Relaxed surfaces of AsK3Te3 (P213)

Miller indices refer to the conventional cell with roughly a = 10.2 Å. A slab's termination, or an adsorbate's site, needn't be the most stable one. Unless it was free, the lattice is the bulk crystal's, which may come from another functional.

A (210) slab (12 As, 36 K and 36 Te atoms), relaxed in r2SCAN+rVV10 with the first 40 atoms held:
84
Lattice="10.2497 0 0 0 22.919 0 0 0 31.0131" pbc="T T F"
As 7.424 15.251 12.186
K 5.821 7.187 12.281
As 2.826 3.32 12.422
Te 2.532 11.792 12.364
Te 0.347 2.445 12.599
K 9.493 5.86 12.876
K 4.368 19.351 13.553
Te 5.472 22.766 13.831
As 7.951 21.891 14.007
Te 7.657 13.419 14.065
K 0.696 18.024 14.148
As 2.299 9.96 14.243
Te 7.717 19.289 14.345
K 0.757 14.09 14.491
Te 6.562 4.766 14.658
Te 3.687 16.172 14.685
K 1.797 22.8 14.703
Te 4.778 9.294 14.837
K 4.429 12.818 15.195
K 8.453 9.971 15.388
K 3.328 6.072 15.625
K 9.554 3.225 15.818
Te 9.903 6.749 16.176
K 6.921 16.162 16.31
Te 8.812 22.791 16.328
Te 1.438 11.277 16.355
K 5.882 1.953 16.522
Te 2.593 19.674 16.668
As 7.424 6.083 16.77
Te 2.532 2.624 16.948
K 5.821 20.938 16.865
As 2.826 17.071 17.006
Te 0.347 16.197 17.183
K 9.493 19.611 17.46
K 4.368 10.183 18.137
Te 5.472 13.598 18.414
Te 7.657 4.251 18.649
As 7.951 12.723 18.591
K 0.696 8.856 18.732
As 2.299 0.793 18.827
Te 2.44 20.968 7.882
K 4.602 5.464 8.82
Te 5.338 8.792 9.235
As 7.809 8.001 9.379
K 0.664 4.213 9.595
As 2.374 19.179 9.717
K 0.766 0.11 9.931
Te 7.753 5.383 9.886
Te 3.572 2.388 10.073
Te 6.508 14.056 10.1
Te 4.88 18.564 10.263
K 4.475 21.907 10.485
K 1.969 8.954 10.604
K 8.442 18.775 10.867
K 9.476 12.522 10.955
K 3.435 15.556 11.051
Te 8.805 9.054 11.594
Te 9.966 15.809 11.598
K 5.906 11.179 11.818
Te 2.62 5.892 11.942
Te 1.409 20.464 11.899
K 6.664 2.597 12.003
K 1.539 13.446 19.01
Te 7.745 10.151 19.071
Te 6.534 18.498 19.114
K 0.781 4.865 19.195
Te 4.842 0.234 19.415
Te 3.68 6.989 19.419
K 8.56 0.487 19.962
K 4.351 3.521 20.058
K 3.317 20.188 20.146
K 7.094 7.089 20.409
K 9.6 17.055 20.528
Te 10.005 20.399 20.75
Te 1.384 1.988 20.913
Te 8.697 13.655 20.94
Te 2.629 10.661 21.127
K 5.891 15.934 21.082
As 7.499 19.784 21.296
K 5.789 11.831 21.418
As 2.684 8.042 21.634
Te 0.214 7.252 21.778
K 9.727 10.579 22.193
Te 7.564 17.994 23.131

A (302) slab (16 As, 48 K and 48 Te atoms), relaxed in r2SCAN+rVV10 with the first 66 atoms held:
112
Lattice="10.2497 0 0 0 36.9558 0 0 0 30.8602" pbc="T T F"
K 6.921 8.177 12.089
K 0.696 31.463 12.131
As 2.826 9.312 12.242
Te 5.472 21.209 12.345
K 9.554 25.128 12.394
K 4.429 4.721 12.78
Te 0.347 8.64 12.829
As 7.951 20.537 12.933
K 5.821 35.341 13.044
K 1.797 21.672 13.086
As 2.299 1.767 13.371
Te 6.562 11.677 13.466
Te 3.687 30.121 13.516
Te 2.593 34.146 13.5
K 5.882 24.373 13.637
K 3.328 13.291 13.657
Te 2.532 25.167 13.674
Te 9.903 14.152 13.8
K 4.368 18.107 13.799
Te 4.778 1.483 14.217
K 9.493 34.484 14.219
Te 7.657 27.424 14.344
K 8.453 2.344 14.36
K 0.757 28.218 14.38
Te 7.717 18.445 14.517
Te 8.812 22.47 14.502
Te 1.438 3.959 14.552
As 7.424 13.868 14.646
K 6.921 30.919 14.932
K 0.696 17.249 14.974
As 2.826 32.054 15.085
Te 5.472 6.995 15.188
K 9.554 10.914 15.237
K 4.429 27.463 15.623
Te 0.347 31.382 15.672
As 7.951 6.323 15.776
K 1.797 7.458 15.928
K 5.821 21.128 15.887
As 2.299 24.509 16.214
Te 2.593 19.932 16.343
Te 6.562 34.419 16.308
Te 3.687 15.907 16.358
K 5.882 10.16 16.48
Te 2.532 10.953 16.516
K 3.328 36.033 16.5
K 4.368 3.893 16.641
Te 9.903 36.894 16.643
K 9.493 20.271 17.061
Te 4.778 24.225 17.06
Te 7.657 13.21 17.187
K 0.757 14.004 17.223
K 8.453 25.086 17.203
Te 8.812 8.256 17.344
Te 7.717 4.231 17.36
Te 1.438 26.701 17.395
As 7.424 36.61 17.489
K 0.696 3.036 17.816
K 6.921 16.705 17.775
As 2.826 17.84 17.927
Te 5.472 29.737 18.031
K 9.554 33.656 18.08
K 4.429 13.249 18.466
Te 0.347 17.168 18.515
As 7.951 29.065 18.618
K 5.821 6.914 18.729
K 1.797 30.2 18.771
Te 6.475 3.702 7.835
Te 10.005 5.747 8.237
K 3.272 4.9 8.32
K 1.09 8.789 9.098
As 7.535 5.636 9.185
K 9.408 2.513 9.286
Te 5.299 35.332 9.602
As 7.797 34.74 10.101
K 5.869 1.686 10.634
Te 6.629 26.07 10.624
Te 3.791 7.447 10.656
Te 2.57 11.423 10.722
Te 2.461 2.496 10.829
K 1.933 36.087 10.751
K 4.622 32.236 10.908
Te 10.164 28.225 11.008
K 3.442 27.422 11.154
K 9.471 11.802 11.444
Te 8.782 36.746 11.536
K 0.752 5.519 11.574
Te 7.711 4.66 11.659
As 7.638 28.158 11.778
Te 7.785 32.698 11.768
Te 2.66 5.679 19.092
As 2.513 10.219 19.083
Te 2.587 33.717 19.201
Te 3.657 1.631 19.325
K 5.877 32.858 19.286
K 4.346 26.575 19.416
K 8.567 10.955 19.706
Te 5.039 10.152 19.853
K 9.747 6.141 19.953
Te 7.586 35.882 20.031
K 7.057 2.29 20.109
Te 7.695 26.954 20.138
Te 1.504 12.307 20.236
Te 8.916 30.93 20.204
K 0.744 36.691 20.226
As 2.672 3.637 20.76
Te 0.174 3.045 21.258
K 4.283 35.864 21.575
As 2.411 32.741 21.675
K 6.215 29.588 21.763
K 8.397 33.477 22.541
Te 4.88 32.63 22.623
Te 1.35 34.675 23.025
